Relaxed structures: Fm-3m Pt(111) on R-3c Ga2O3(01-12)

4 cells of Pt(111) on 1 of Ga2O3(01-12), with [1-21] along [2-1-10]; the film is strained by +3.4% and −4.4% in the plane and +0.6% along its normal. The learned potential PET-MAD placed the film on the substrate, for up to three pairs of terminations. DFT then relaxed up to 6 Å on each side of the interface, with the rest of the substrate held and the rest of the film rigid, and the same atoms of each slab alone.

The interface (Ga20O30Pt24), relaxed in r2SCAN+rVV10:
74
Lattice="4.9855 0 0 0 5.3197 0 0 0 43.2" pbc="T T F"
O 1.763 0.865 6.516
O 0.734 3.525 6.516
Ga 2.32 2.64 6.941
Ga 0.178 5.299 6.941
O 4.029 1.434 7.505
O 3.454 4.095 7.505
Ga 2.539 0.275 8.317
Ga 4.943 2.933 8.316
O 1.713 2.186 8.748
O 0.785 4.846 8.747
O 3.261 0.429 10.102
O 4.22 3.087 10.101
Ga 2.491 2.326 10.473
Ga 0.003 4.985 10.471
O 0.98 1.133 11.23
O 1.513 3.793 11.23
Ga 0 2.605 11.994
Ga 2.493 5.265 11.994
O 3.249 1.842 12.331
O 4.229 4.502 12.331
O 1.736 0.101 13.759
O 0.756 2.76 13.759
Ga 2.493 1.997 14.096
Ga 0 4.657 14.096
O 4.005 0.809 14.861
O 3.473 3.469 14.861
Ga 0 2.281 15.625
Ga 2.493 4.941 15.625
O 1.736 1.518 15.962
O 0.756 4.178 15.962
O 4.229 2.437 17.39
O 3.249 5.097 17.39
Ga 2.493 1.674 17.727
Ga 0 4.333 17.727
O 0.977 0.485 18.482
O 1.516 3.145 18.482
Ga 4.98 1.949 19.244
Ga 2.498 4.609 19.244
O 3.245 1.193 19.593
O 4.233 3.855 19.592
O 0.746 2.105 20.997
O 1.748 4.767 20.999
Ga 2.457 1.344 21.343
Ga 0.036 3.999 21.342
O 3.995 0.127 22.122
O 3.488 2.788 22.12
Ga 4.915 1.639 22.93
Ga 2.561 4.302 22.921
O 1.618 0.748 23.188
O 0.885 3.401 23.179
Pt 1.381 0.804 25.302
Pt 3.863 1.886 25.265
Pt 1.042 3.469 25.288
Pt 3.572 4.553 25.262
Pt 2.928 0.662 27.631
Pt 0.442 2.013 27.616
Pt 2.892 3.317 27.592
Pt 0.417 4.682 27.6
Pt 4.559 0.686 29.873
Pt 2.063 2.024 29.885
Pt 4.541 3.349 29.864
Pt 2.049 4.682 29.902
Pt 1.206 0.706 32.138
Pt 3.698 2.036 32.138
Pt 1.206 3.366 32.138
Pt 3.698 4.696 32.138
Pt 2.857 0.705 34.398
Pt 0.364 2.034 34.398
Pt 2.857 3.364 34.398
Pt 0.364 4.694 34.398
Pt 4.519 0.706 36.698
Pt 2.026 2.036 36.698
Pt 4.519 3.366 36.698
Pt 2.026 4.696 36.698

The strained slab of Fm-3m Pt(111) alone (Pt24), relaxed in r2SCAN+rVV10:
24
Lattice="4.9855 0 0 0 5.3197 0 0 0 25.6" pbc="T T F"
Pt 1.332 0.732 7.149
Pt 3.825 2.062 7.148
Pt 1.331 3.392 7.149
Pt 3.824 4.722 7.149
Pt 2.937 0.729 9.428
Pt 0.443 2.059 9.428
Pt 2.937 3.389 9.428
Pt 0.445 4.719 9.428
Pt 4.559 0.727 11.68
Pt 2.066 2.057 11.679
Pt 4.559 3.387 11.68
Pt 2.066 4.717 11.68
Pt 1.214 0.725 13.927
Pt 3.707 2.055 13.927
Pt 1.214 3.385 13.927
Pt 3.707 4.715 13.927
Pt 2.865 0.724 16.186
Pt 0.373 2.054 16.186
Pt 2.865 3.384 16.186
Pt 0.373 4.714 16.186
Pt 4.527 0.726 18.487
Pt 2.035 2.055 18.487
Pt 4.527 3.385 18.487
Pt 2.035 4.715 18.487
